Relaxed structures: P212121 BaSiO3(001) on P-4m2 AlInP2(001) [zincblende (100)]

5 cells of BaSiO3(001) on 8 of AlInP2(001), with [010] along [110]; the film is strained by +1.4% and −1.0% in the plane and −0.1% along its normal. The learned potential PET-MAD placed the film on the substrate, for up to three pairs of terminations. DFT then relaxed up to 6 Å on each side of the interface, with the rest of the substrate held and the rest of the film rigid, and the same atoms of each slab alone.

The strained slab of P212121 BaSiO3(001) alone (30 Ba, 90 O and 30 Si atoms), relaxed in r2SCAN+rVV10:
150
Lattice="3.9996 3.9996 0 -15.9985 15.9985 0 0 0 30.24" pbc="T T F"
O -0.862 3.766 6.924
O -4.062 6.967 6.924
O -7.262 10.166 6.924
O -10.461 13.367 6.924
O -13.661 16.566 6.924
Ba -0.315 1.025 7.234
Ba -3.514 4.225 7.234
Ba -6.714 7.425 7.234
Ba -9.914 10.624 7.234
Ba -13.113 13.824 7.234
O 1.052 5.679 7.701
O -2.147 8.879 7.702
O -5.347 12.078 7.702
O -8.547 15.278 7.703
O -11.746 18.477 7.702
Si 0.166 4.368 7.975
Si -3.034 7.568 7.975
Si -6.234 10.767 7.975
Si -9.433 13.967 7.976
Si -12.633 17.166 7.975
O 1.279 3.169 8.354
O -1.921 6.369 8.353
O -5.12 9.569 8.354
O -8.32 12.768 8.353
O -11.521 15.967 8.354
O -0.547 4.538 9.49
O -3.747 7.738 9.491
O -6.947 10.938 9.49
O -10.147 14.136 9.491
O -13.346 17.337 9.491
Si 1.395 2.373 9.809
Si -1.804 5.573 9.809
Si -5.004 8.773 9.809
Si -8.204 11.972 9.809
Si -11.404 15.172 9.81
O 0.076 1.468 10.004
O -3.124 4.667 10.004
O -6.324 7.867 10.004
O -9.523 11.066 10.004
O -12.723 14.266 10.006
Ba 1.544 6.065 10.667
Ba -1.655 9.264 10.666
Ba -4.855 12.464 10.667
Ba -8.055 15.664 10.667
Ba -11.255 18.863 10.667
O 1.867 3.328 11.006
O -1.332 6.528 11.006
O -4.532 9.727 11.006
O -7.732 12.927 11.006
O -10.931 16.127 11.006
O -1.745 2.963 13.03
O -4.945 6.163 13.03
O -8.145 9.363 13.03
O -11.344 12.562 13.03
O -14.544 15.762 13.03
Ba 0.995 2.624 13.356
Ba -2.204 5.823 13.356
Ba -5.404 9.023 13.356
Ba -8.604 12.223 13.356
Ba -11.803 15.422 13.356
O 0.388 5.152 13.935
O -2.812 8.351 13.935
O -6.012 11.551 13.935
O -9.211 14.751 13.935
O -12.411 17.951 13.935
Si 1.29 6.451 14.202
Si -1.909 9.651 14.202
Si -5.109 12.85 14.202
Si -8.309 16.05 14.202
Si -11.508 19.25 14.202
O 3.433 4.478 14.574
O 0.233 7.678 14.574
O -2.967 10.877 14.574
O -6.166 14.077 14.574
O -9.366 17.277 14.574
O -1.919 2.324 15.664
O -5.119 5.524 15.664
O -8.319 8.723 15.664
O -11.518 11.923 15.664
O -14.718 15.123 15.664
Si -0.693 1.263 16.037
Si -3.893 4.463 16.037
Si -7.093 7.662 16.037
Si -10.292 10.862 16.037
Si -13.492 14.062 16.037
O 0.626 2.136 16.309
O -2.574 5.335 16.309
O -5.773 8.535 16.309
O -8.973 11.735 16.309
O -12.173 14.934 16.309
Ba -0.057 4.746 16.886
Ba -3.257 7.946 16.886
Ba -6.457 11.145 16.886
Ba -9.657 14.345 16.886
Ba -12.856 17.545 16.886
O 2.767 4.316 17.211
O -0.433 7.516 17.211
O -3.633 10.715 17.211
O -6.832 13.915 17.211
O -10.032 17.115 17.211
O -0.769 3.89 19.232
O -3.968 7.089 19.232
O -7.168 10.289 19.232
O -10.368 13.489 19.232
O -13.567 16.688 19.232
Ba -0.313 0.997 19.577
Ba -3.512 4.197 19.577
Ba -6.712 7.397 19.577
Ba -9.912 10.596 19.577
Ba -13.111 13.796 19.577
O 1.089 5.671 20.24
O -2.11 8.87 20.24
O -5.31 12.07 20.24
O -8.51 15.27 20.24
O -11.71 18.47 20.24
Si 0.182 4.352 20.433
Si -3.018 7.552 20.433
Si -6.217 10.751 20.433
Si -9.417 13.951 20.433
Si -12.617 17.151 20.433
O 1.214 3.094 20.747
O -1.986 6.293 20.747
O -5.186 9.493 20.747
O -8.385 12.693 20.747
O -11.585 15.892 20.747
O -0.615 4.468 21.886
O -3.815 7.668 21.886
O -7.014 10.867 21.886
O -10.214 14.067 21.886
O -13.414 17.267 21.886
Si 1.393 2.387 22.268
Si -1.806 5.587 22.268
Si -5.006 8.787 22.268
Si -8.206 11.986 22.268
Si -11.405 15.186 22.268
O 0.084 1.505 22.554
O -3.116 4.705 22.554
O -6.316 7.905 22.554
O -9.515 11.104 22.554
O -12.715 14.304 22.554
Ba 1.535 6.057 23.024
Ba -1.665 9.256 23.024
Ba -4.864 12.456 23.024
Ba -8.064 15.656 23.024
Ba -11.264 18.855 23.024
O 2.004 3.424 23.303
O -1.196 6.624 23.303
O -4.395 9.823 23.303
O -7.595 13.023 23.303
O -10.795 16.223 23.303
